Relaxed structures: Pnnm Ti2Se(100) on Fm-3m Cu(100)

1 cell of Ti2Se(100) on 8 of Cu(100), with [001] along [001]; the film is strained by +4.0% and −1.5% in the plane and −0.8% along its normal. The learned potential PET-MAD placed the film on the substrate, for up to three pairs of terminations. DFT then relaxed up to 6 Å on each side of the interface, with the rest of the substrate held and the rest of the film rigid, and the same atoms of each slab alone.

The interface (56 Cu, 12 Se and 24 Ti atoms), relaxed in r2SCAN+rVV10:
92
Lattice="2.5239 2.5239 0 -10.0957 10.0957 0 0 0 36" pbc="T T F"
Cu 0 2.523 6.579
Cu 2.524 2.523 6.579
Cu -2.524 5.047 6.579
Cu 0 5.047 6.579
Cu -5.048 7.571 6.579
Cu -2.524 7.571 6.579
Cu -7.572 10.095 6.579
Cu -5.048 10.095 6.579
Cu 1.261 1.261 8.297
Cu -1.263 3.784 8.297
Cu 1.261 3.784 8.297
Cu -3.787 6.308 8.297
Cu -1.263 6.308 8.297
Cu -6.311 8.832 8.297
Cu -3.787 8.832 8.297
Cu -6.311 11.356 8.297
Cu 0.001 0.001 10.075
Cu -2.523 2.525 10.075
Cu 0.001 2.525 10.075
Cu -5.047 5.049 10.075
Cu -2.523 5.049 10.075
Cu -7.571 7.573 10.075
Cu -5.047 7.573 10.075
Cu -7.571 10.097 10.075
Cu -1.262 1.262 11.828
Cu 1.262 1.262 11.828
Cu -3.786 3.786 11.828
Cu -1.262 3.786 11.828
Cu -6.31 6.31 11.828
Cu -3.786 6.31 11.828
Cu -8.834 8.834 11.828
Cu -6.31 8.834 11.828
Cu -7.571 10.095 13.54
Cu -0.03 0.03 13.562
Cu -2.574 2.574 13.641
Cu -0.061 2.585 13.6
Cu -5.01 5.009 13.644
Cu -7.53 7.529 13.555
Cu -4.992 7.516 13.607
Cu -2.525 5.048 13.659
Cu -8.819 8.819 15.205
Cu -1.32 1.32 15.326
Cu 1.233 1.29 15.265
Cu -6.279 8.803 15.258
Cu -6.249 6.249 15.368
Cu -3.802 3.802 15.546
Cu -1.337 3.861 15.527
Cu -3.731 6.254 15.499
Cu -7.578 10.101 16.945
Cu 0.009 2.514 17.023
Cu -7.59 7.589 16.96
Cu -9.985 9.985 16.983
Cu -5.067 7.591 17.069
Cu -0.08 5.127 17.41
Cu -2.549 7.596 17.386
Cu -2.561 5.084 17.596
Se 1.494 3.552 18.745
Ti -6.457 8.98 18.866
Ti -8.582 11.104 19.317
Ti -4.161 6.684 19.422
Ti -0.949 3.471 19.584
Ti -1.371 6.418 19.631
Se -4.204 9.251 20.065
Ti -6.082 11.129 20.556
Ti 1.883 3.163 21.21
Se -0.009 5.055 21.459
Ti -2.818 7.865 21.736
Ti -5.748 8.271 21.895
Ti -2.574 5.096 22.014
Ti -8.18 10.703 22.563
Ti -0.373 2.894 22.922
Se -5.601 10.648 22.988
Se -4.194 6.717 23.597
Se 2.062 2.984 23.795
Se -1.802 4.321 24.435
Ti -6.649 6.65 24.404
Ti -1.879 6.924 24.889
Ti -8.904 8.905 25.233
Ti 0.905 1.616 25.62
Ti 0.542 4.501 25.587
Se -6.303 8.829 25.769
Ti -4.461 6.983 26.257
Ti -2.31 4.832 26.873
Se -0.384 2.904 27.543
Ti -7.638 10.162 27.46
Ti -7.229 7.23 27.557
Ti 2.206 2.839 27.8
Ti -4.916 4.917 28.192
Ti -0.226 5.271 28.527
Se -4.974 7.496 28.834
Se -6.256 11.303 29.169
Se -2.594 5.118 29.506

The strained slab of Pnnm Ti2Se(100) alone (12 Se and 24 Ti atoms), relaxed in r2SCAN+rVV10:
36
Lattice="2.5239 2.5239 0 -10.0957 10.0957 0 0 0 24" pbc="T T F"
Se 1.472 3.573 6.46
Ti -6.582 9.103 6.796
Ti -8.633 11.154 7.301
Ti -4.076 6.597 7.575
Ti -0.802 3.322 7.758
Ti -1.322 6.366 7.808
Se -4.197 9.242 7.771
Ti -6.071 11.116 8.439
Ti 1.881 3.164 9.092
Se 0.034 5.01 9.526
Ti -2.852 7.897 9.646
Ti -5.788 8.31 9.685
Ti -2.571 5.091 9.986
Ti -8.173 10.694 10.46
Ti -0.349 2.869 10.945
Se -5.589 10.634 10.887
Se -4.2 6.721 11.543
Se 2.095 2.948 11.707
Ti -4.127 9.173 12.342
Se -1.803 4.32 12.373
Ti -1.881 6.923 12.827
Ti -6.381 11.429 13.171
Ti 0.541 4.501 13.526
Ti 0.903 1.615 13.558
Se -6.305 8.828 13.707
Ti -4.462 6.982 14.195
Ti -2.311 4.832 14.812
Ti -7.639 10.162 15.399
Se -0.385 2.904 15.481
Ti -4.706 9.753 15.495
Ti 2.205 2.839 15.738
Ti -2.393 7.44 16.13
Ti -0.227 5.271 16.465
Se -4.975 7.496 16.772
Se -6.257 11.302 17.107
Se -2.596 5.118 17.444

The interface (56 Cu, 12 Se and 24 Ti atoms), relaxed in r2SCAN+rVV10:
92
Lattice="2.5239 2.5239 0 -10.0957 10.0957 0 0 0 38.4" pbc="T T F"
Cu 0 2.523 7.661
Cu 2.524 2.523 7.661
Cu -2.524 5.047 7.661
Cu 0 5.047 7.661
Cu -5.048 7.571 7.661
Cu -2.524 7.571 7.661
Cu -7.572 10.095 7.661
Cu -5.048 10.095 7.661
Cu 1.261 1.261 9.379
Cu -1.263 3.784 9.379
Cu 1.261 3.784 9.379
Cu -3.787 6.308 9.379
Cu -1.263 6.308 9.379
Cu -6.311 8.832 9.379
Cu -3.787 8.832 9.379
Cu -6.311 11.356 9.379
Cu 0.001 0.001 11.156
Cu -2.523 2.525 11.156
Cu 0.001 2.525 11.156
Cu -5.047 5.049 11.156
Cu -2.523 5.049 11.156
Cu -7.571 7.573 11.156
Cu -5.047 7.573 11.156
Cu -7.571 10.097 11.156
Cu -1.262 1.262 12.91
Cu 1.262 1.262 12.91
Cu -3.786 3.786 12.91
Cu -1.262 3.786 12.91
Cu -6.31 6.31 12.91
Cu -3.786 6.31 12.91
Cu -8.834 8.834 12.91
Cu -6.31 8.834 12.91
Cu -2.523 2.523 14.62
Cu 0.061 2.462 14.644
Cu -2.576 5.099 14.635
Cu -5.133 5.133 14.682
Cu -5.116 7.639 14.733
Cu -10.014 10.014 14.688
Cu -7.508 10.032 14.729
Cu -7.568 7.568 14.755
Cu -1.252 3.776 16.232
Cu -1.187 1.186 16.334
Cu -1.336 6.383 16.318
Cu -3.899 6.423 16.433
Cu -8.71 11.233 16.454
Cu -8.745 8.745 16.623
Cu -6.413 6.412 16.662
Cu -6.324 8.847 16.688
Cu -0.004 5.051 17.871
Cu 0.106 2.418 18.002
Cu -2.559 5.083 17.977
Cu -2.568 7.615 18.189
Cu -7.526 12.573 18.228
Cu -5.152 7.675 18.603
Cu -7.569 10.092 18.587
Cu -5.085 10.132 18.825
Se -1.232 3.754 19.551
Se -3.591 6.112 19.997
Ti 1.28 3.766 20.114
Ti -1.053 6.099 20.703
Ti -6.662 11.708 20.677
Ti -3.498 8.543 20.87
Ti -6.402 8.924 20.903
Se 0.909 1.613 21.416
Ti -0.961 3.483 21.983
Ti -3.162 5.682 22.52
Se -5.044 7.565 22.764
Ti -7.836 10.358 23.082
Ti 1.835 3.211 23.222
Ti -5.079 10.124 23.339
Ti -0.573 5.618 23.889
Ti -2.861 7.904 24.24
Se -0.534 3.056 24.373
Se -6.704 11.75 24.95
Se -2.921 5.441 25.127
Ti 0.951 1.572 25.701
Se -4.295 9.337 25.761
Ti -6.89 9.41 26.212
Ti -1.295 3.819 26.651
Ti -1.569 6.613 26.945
Ti -4.48 7 26.924
Se -1.232 1.232 27.062
Ti -6.957 12.001 27.581
Ti -4.798 9.844 28.198
Ti 0.47 2.057 28.762
Ti 0.012 5.031 28.885
Se -2.863 7.908 28.858
Ti -2.757 5.276 29.019
Ti -7.401 9.925 29.526
Ti -5.236 7.757 29.837
Se -7.477 12.524 30.155
Se -7.61 7.61 30.827

The strained slab of Pnnm Ti2Se(100) alone (12 Se and 24 Ti atoms), relaxed in r2SCAN+rVV10:
36
Lattice="2.5239 2.5239 0 -10.0957 10.0957 0 0 0 25.6" pbc="T T F"
Se -1.266 3.787 6.944
Se -3.644 6.165 7.642
Ti 1.105 3.941 7.935
Ti -1.068 6.113 8.313
Ti -6.556 11.601 8.757
Se 0.905 1.616 9.025
Ti -3.327 8.371 8.964
Ti -6.334 8.855 8.98
Ti -0.992 3.514 9.595
Ti -3.14 5.661 10.242
Se -4.987 7.508 10.721
Ti -7.862 10.383 10.845
Ti 1.808 3.238 10.912
Ti -5.07 10.114 11.164
Ti -0.573 5.618 11.595
Se -0.531 3.053 12.064
Ti -2.829 7.872 12.113
Se -6.698 11.744 12.719
Se -2.915 5.434 12.896
Ti 0.957 1.566 13.47
Se -4.289 9.331 13.53
Ti -6.884 9.404 13.981
Ti -1.289 3.812 14.42
Ti -1.563 6.606 14.714
Ti -4.474 6.994 14.693
Se -1.226 1.226 14.831
Ti -6.951 11.995 15.35
Ti -4.792 9.837 15.967
Ti 0.476 2.051 16.531
Se -2.857 7.902 16.627
Ti 0.018 5.024 16.654
Ti -2.751 5.269 16.788
Ti -7.395 9.918 17.294
Ti -5.23 7.751 17.606
Se -7.471 12.518 17.924
Se -7.604 7.603 18.596
